Crystal record: Sc3PtZn3Si2 (P-62m)

The starting structure is a guess, made by putting other elements into another crystal's structure, and relaxing or resizing it with learned potentials.

Structure relaxed by r2SCAN in a DFT program. Relaxed separately: PBEsol.

Computing times, on virtual CPUs of a shared Intel Xeon server
Method | k-points | One run
r2SCAN | 6×6×8 | 92 s on 1 CPU
PBEsol | 6×6×8 | 62 s on 1 CPU
r2SCAN+SOC | 6×6×8 | 2.9 min on 1 CPU
HSE06 | 6×6×8 | 1.7 min on 6 CPUs
One run is the wall time to compute the 9-atom cell from scratch, at fixed geometry with those k-points, plus any analysis of its bands, orbitals and charges, which differs between methods.

The resistivity is only the part that phonons cause in a perfect, ordered crystal, by the Boltzmann equation with harmonic phonons and no thermal expansion. In tests, half of 74 compounds measured 1.1 to 2 times r2SCAN's value, or 1.2 to 2.1 times PBEsol's, in part from their defects. A quarter measured more, carbides often several times as much, and a few about a third less than was computed. Spin-orbit coupling is left out, and can matter with Pt: in tests with Ta, W, Re, Ir and Pt, leaving it out put the resistivity 4 to 36% low. The mean over directions is the inverse of the mean conductivity, and is near a polycrystal's value.

Method | Formation energy (eV/atom) | Volume per atom (Å³) | Resistivity from phonons at 300 K (mean over directions), in μΩ cm | Bulk modulus (GPa)
r2SCAN | −0.820 | 16.81 | 43.6 | n/a
PBEsol | −0.788 | 16.42 | 37.5 | 116

It has no band gap in r2SCAN. It has none in HSE06 either.

At 0 K, r2SCAN finds no imaginary vibration in a supercell of 108 atoms.

The crystal is hexagonal (P-62m). Its primitive cell in POSCAR format:
Sc3PtZn3Si2
1.0
6.5714 0 0
-3.2857 5.691 0
0 0 4.045
Si Sc Zn Pt
2 3 3 1
Direct
0.3333 0.6667 0.5
0.6667 0.3333 0.5
0.418 0 0
0.582 0.582 0
0 0.418 0
0.7514 0 0.5
0.2486 0.2486 0.5
0 0.7514 0.5
0 0 0